Relaxed surfaces of CuAl2AgTe4 (I-4)

Miller indices refer to the conventional cell with roughly a = 6.1 Å, c = 11.9 Å. A slab's termination, or an adsorbate's site, needn't be the most stable one. Unless it was free, the lattice is the bulk crystal's, which may come from another functional.

A (101) slab (3 Ag, 6 Al, 3 Cu and 12 Te atoms), relaxed in r2SCAN+rVV10 with the first 10 atoms held:
24
Lattice="6.1078 0 0 -3.0539 6.6863 0 0 0 29.9489" pbc="T T F"
Te 1.6 5.88 11.882
Cu 3.054 3.897 12.633
Te 1.479 1.968 13.278
Ag 0 6.542 13.992
Te -1.6 4.442 14.684
Al 0 2.502 15.35
Te 4.629 0.507 16.124
Al 3.054 5.148 16.709
Te 1.6 3.091 17.315
Cu 3.054 1.107 18.067
Te 0.941 4.726 7.377
Cu 2.795 5.958 8.325
Ag 2.708 3.234 8.774
Te 1.561 0.657 9.215
Al 0.108 5.29 9.763
Te -1.476 3.341 10.663
Al 0.005 1.253 11.238
Te -1.553 5.84 18.755
Ag 0.211 3.848 19.603
Te 4.586 1.711 20.035
Al 3.065 6.376 20.879
Al 2.6 2.231 21.568
Te 1.538 4.521 21.911
Te 1.48 0.398 22.879

A (100) slab (4 Ag, 8 Al, 4 Cu and 16 Te atoms), relaxed in r2SCAN+rVV10:
32
Lattice="6.1078 0 0 0 11.8964 0 0 0 26.7607" pbc="T T F"
Te 4.109 10.028 6.811
Te 1.709 1.551 7.234
Al 3.229 11.705 8.431
Ag 6.069 9.861 8.525
Al 0.629 2.391 9.308
Te 1.363 4.807 9.988
Te 4.586 1.381 10.244
Te 4.674 7.532 10.187
Te 1.699 10.59 10.403
Cu 3.621 5.417 11.056
Ag 2.871 3.03 11.672
Cu 0.007 0.039 11.787
Al 3.105 8.892 11.773
Al 6.065 6.052 11.861
Te 4.6 10.488 13.326
Te 1.412 1.472 13.397
Te 4.562 4.54 13.435
Te 1.642 7.421 13.364
Al 3.097 0.103 14.9
Al 6.056 2.944 14.987
Cu 3.046 5.988 14.974
Ag 0.182 8.978 15.089
Cu 5.541 11.365 15.705
Te 1.355 4.641 16.358
Te 4.575 7.33 16.516
Te 4.488 1.584 16.574
Te 1.69 10.755 16.772
Al 2.425 8.34 17.453
Ag 3.092 3.913 18.235
Al 5.933 5.757 18.329
Te 1.345 7.499 19.527
Te 5.053 4.08 19.949

A (110) slab (3 Ag, 6 Al, 3 Cu and 12 Te atoms), relaxed in r2SCAN+rVV10 with the first 8 atoms held:
24
Lattice="7.3507 0 0 -2.2757 6.9896 0 0 0 25.2998" pbc="T T F"
Ag 3.675 0 11.536
Te 3.738 2.728 11.519
Al -1.138 3.495 11.536
Te -1.175 6.086 11.554
Te 0.108 2.568 13.611
Cu 0 0 13.696
Al 2.537 3.495 13.696
Te 2.666 6.092 13.781
Te 3.541 2.751 6.746
Te -1.162 6.381 7.117
Ag 5.797 3.748 7.795
Al 3.29 0.555 7.911
Cu 2.723 3.174 9.129
Te 2.571 5.942 9.229
Al 4.991 6.947 9.35
Te 0.18 2.571 9.481
Te 3.733 2.6 15.85
Te -1.102 6.043 15.807
Al 1.35 6.962 15.903
Ag -0.831 3.167 16.201
Al 7.033 0.464 17.411
Cu 2.111 3.705 17.447
Te 2.551 6.182 18.086
Te 0.218 2.593 18.664

A (121) slab (4 Ag, 8 Al, 4 Cu and 16 Te atoms), relaxed in r2SCAN+rVV10 with the first 13 atoms held:
32
Lattice="7.3507 0 0 0.2617 11.3391 0 0 0 24.6589" pbc="T T F"
Te 4.967 7.41 10.529
Al 2.537 6.521 10.803
Te 3.713 0.065 11.108
Ag 1.4 10.575 11.469
Te 2.409 4.088 11.714
Cu 7.351 3.29 12.134
Te 1.337 8.059 12.524
Al 6.213 7.344 12.8
Te 7.243 0.948 13.191
Al 4.813 0.059 13.466
Te 6.25 4.942 13.77
Ag 3.675 4.112 14.131
Te 4.946 8.964 14.376
Te 4.113 9.864 6.803
Te 2.453 2.435 7.76
Al 2.22 9.104 8.15
Te 1.808 6.53 8.293
Al 0.424 1.465 8.88
Te 7.38 10.344 8.982
Ag 6.739 5.849 9.21
Cu 4.675 9.693 9.254
Te 6.139 3.236 9.826
Al 3.625 2.459 10.045
Cu 2.35 8.224 14.955
Te 3.485 1.566 15.072
Al 0.788 4.6 15.544
Al 1.026 0.662 15.637
Ag 7.125 9.034 15.796
Te 2.774 5.961 16.105
Cu 5.425 2.13 16.389
Te 1.922 9.889 16.943
Te 0.271 2.667 17.235

A (110) slab (5 Ag, 10 Al, 5 Cu and 20 Te atoms), relaxed in r2SCAN+rVV10 with the first 16 atoms held:
40
Lattice="7.3507 0 0 -2.2757 6.9896 0 0 0 33.9375" pbc="T T F"
Te 0.108 2.568 13.611
Cu 0 0 13.696
Al 2.537 3.495 13.696
Te 2.666 6.092 13.781
Te -1.076 6.223 15.838
Al 3.675 0 15.855
Te 3.638 2.591 15.873
Ag -1.138 3.495 15.855
Te 2.646 6.063 17.93
Al 0 0 18.015
Cu 2.537 3.495 18.015
Te 0.129 2.597 18.1
Ag 3.675 0 20.174
Te 3.738 2.728 20.157
Al -1.138 3.495 20.174
Te -1.175 6.086 20.192
Te 3.548 2.752 6.672
Te -1.162 6.396 7.088
Ag 5.784 3.759 7.749
Al 3.295 0.568 7.857
Cu 2.733 3.195 9.053
Te 2.588 5.948 9.154
Al 4.996 6.982 9.317
Te 0.188 2.605 9.431
Te 3.743 2.736 11.44
Al -1.109 3.52 11.506
Te -1.193 6.127 11.536
Ag 1.439 6.957 11.455
Te 0.102 2.572 22.335
Al 2.563 3.519 22.365
Cu -2.264 6.971 22.369
Te 2.643 6.139 22.471
Te 3.726 2.627 24.542
Te -1.107 6.058 24.495
Al 3.616 0.001 24.603
Ag -0.848 3.19 24.919
Al 7.023 0.479 26.102
Cu 2.089 3.719 26.131
Te 2.542 6.197 26.779
Te 0.219 2.597 27.369
